Relaxed crystal structures

SrEuCrNbO6 (F-43m), relaxed in r2SCAN:
{"group": "F-43m", "cell": {"a": 7.875}, "sites": [["Sr", "4a", 0, 0, 0], ["Eu", "4b", 0.5, 0.5, 0.5], ["Cr", "4c", 0.25, 0.25, 0.25], ["Nb", "4d", 0.75, 0.75, 0.75], ["O", "24g", 0.0011, 0.25, 0.25]]}

SrLaCrO4 (I4mm), relaxed in r2SCAN:
{"group": "I4mm", "cell": {"a": 3.864, "c": 12.417}, "sites": [["Cr", "2a", 0, 0, 0], ["Sr", "2a", 0, 0, 0.3612], ["La", "2a", 0, 0, 0.6436], ["O", "2a", 0, 0, 0.1651], ["O", "2a", 0, 0, 0.8339], ["O", "4b", 0, 0.5, 0.0069]]}

SrLaCrTaO6 (P21), relaxed in r2SCAN:
{"group": "P2_1", "cell": {"a": 5.531, "b": 5.56, "c": 8.579, "beta": 90.17}, "sites": [["Cr", "2a", 0.2532, 0, 0.7523], ["Ta", "2a", 0.7558, 0.4987, 0.7459], ["La", "2a", 0.7395, 0.0314, 0.0027], ["Sr", "2a", 0.7671, 0.9741, 0.4991], ["O", "2a", 0.8411, 0.4748, 0.9779], ["O", "2a", 0.6696, 0.5188, 0.5296], ["O", "2a", 0.4761, 0.2801, 0.8035], ["O", "2a", 0.0311, 0.7166, 0.7198], ["O", "2a", 0.5339, 0.7744, 0.809], ["O", "2a", 0.9664, 0.2189, 0.7117]]}

Sr2CrO3 (Immm), relaxed in r2SCAN:
{"group": "Immm", "cell": {"a": 3.916, "b": 3.503, "c": 12.921}, "sites": [["Cr", "2a", 0, 0, 0], ["Sr", "4i", 0, 0, 0.3501], ["O", "4i", 0, 0, 0.156], ["O", "2b", 0.5, 0, 0]]}

Sr2CrO3 (Immm), relaxed in r2SCAN+U:
{"group": "Immm", "cell": {"a": 3.932, "b": 3.501, "c": 12.941}, "sites": [["Cr", "2a", 0, 0, 0], ["Sr", "4i", 0, 0, 0.3498], ["O", "4i", 0, 0, 0.1565], ["O", "2b", 0.5, 0, 0]]}

CaCr3O4 (Pm-3n), relaxed in r2SCAN:
{"group": "Pm-3n", "cell": {"a": 5.648}, "sites": [["Ca", "2a", 0, 0, 0], ["Cr", "6c", 0.25, 0, 0.5], ["O", "8e", 0.25, 0.25, 0.25]]}

SrCrSi2O6 (C2/c), relaxed in r2SCAN:
{"group": "C2/c", "cell": {"a": 9.987, "b": 9.553, "c": 5.232, "beta": 104.96}, "sites": [["Cr", "4e", 0, 0.9055, 0.25], ["Sr", "4e", 0, 0.306, 0.25], ["Si", "8f", 0.2817, 0.0905, 0.2078], ["O", "8f", 0.1147, 0.0866, 0.1304], ["O", "8f", 0.3547, 0.2367, 0.2943], ["O", "8f", 0.3415, 0.0165, 0.97]]}

BaSrCr2O4 (P4/mmm), relaxed in r2SCAN:
{"group": "P4/mmm", "cell": {"a": 4.001, "c": 7.229}, "sites": [["Sr", "1a", 0, 0, 0], ["Ba", "1b", 0, 0, 0.5], ["Cr", "2h", 0.5, 0.5, 0.2262], ["O", "4i", 0, 0.5, 0.2325]]}

Sr2CrUO6 (P21/c), relaxed in r2SCAN:
{"group": "P2_1/n", "cell": {"a": 5.764, "b": 5.756, "c": 8.129, "beta": 90.24}, "sites": [["Cr", "2a", 0, 0, 0], ["U", "2d", 0, 0, 0.5], ["Sr", "4e", 0.4945, 0.0241, 0.2514], ["O", "4e", 0.5648, 0.4889, 0.2589], ["O", "4e", 0.2117, 0.271, 0.0336], ["O", "4e", 0.2695, 0.787, 0.0345]]}

RaSrCrTaO6 (F-43m), relaxed in r2SCAN:
{"group": "F-43m", "cell": {"a": 8.036}, "sites": [["Sr", "4a", 0, 0, 0], ["Ra", "4b", 0.5, 0.5, 0.5], ["Cr", "4c", 0.25, 0.25, 0.25], ["Ta", "4d", 0.75, 0.75, 0.75], ["O", "24g", 0.9985, 0.25, 0.25]]}

CsSrCrUO6 (F-43m), relaxed in r2SCAN:
{"group": "F-43m", "cell": {"a": 8.255}, "sites": [["Sr", "4a", 0, 0, 0], ["Cs", "4b", 0.5, 0.5, 0.5], ["Cr", "4c", 0.25, 0.25, 0.25], ["U", "4d", 0.75, 0.75, 0.75], ["O", "24g", 0.0043, 0.25, 0.25]]}

BaSrCrWO6 (F-43m), relaxed in r2SCAN:
{"group": "F-43m", "cell": {"a": 7.919}, "sites": [["Ba", "4a", 0, 0, 0], ["Sr", "4b", 0.5, 0.5, 0.5], ["Cr", "4c", 0.25, 0.25, 0.25], ["W", "4d", 0.75, 0.75, 0.75], ["O", "24g", 0.5023, 0.25, 0.25]]}

CsSrCrUO6 (F-43m), relaxed in HSE06:
{"group": "F-43m", "cell": {"a": 8.231}, "sites": [["Sr", "4a", 0, 0, 0], ["Cs", "4b", 0.5, 0.5, 0.5], ["Cr", "4c", 0.25, 0.25, 0.25], ["U", "4d", 0.75, 0.75, 0.75], ["O", "24g", 0.0025, 0.25, 0.25]]}

RaSrCrSbO6 (F-43m), relaxed in r2SCAN:
{"group": "F-43m", "cell": {"a": 8.042}, "sites": [["Sr", "4a", 0, 0, 0], ["Ra", "4b", 0.5, 0.5, 0.5], ["Cr", "4c", 0.25, 0.25, 0.25], ["Sb", "4d", 0.75, 0.75, 0.75], ["O", "24g", 0.998, 0.25, 0.25]]}

Sr2CrSbO6 (C2/m), relaxed in r2SCAN:
{"group": "I2/m", "cell": {"a": 5.605, "b": 5.562, "c": 7.847, "beta": 89.98}, "sites": [["Cr", "2a", 0, 0, 0], ["Sb", "2c", 0, 0, 0.5], ["Sr", "4i", 0.5025, 0, 0.2504], ["O", "4i", 0.0515, 0, 0.2512], ["O", "8j", 0.2515, 0.2508, 0.9729]]}
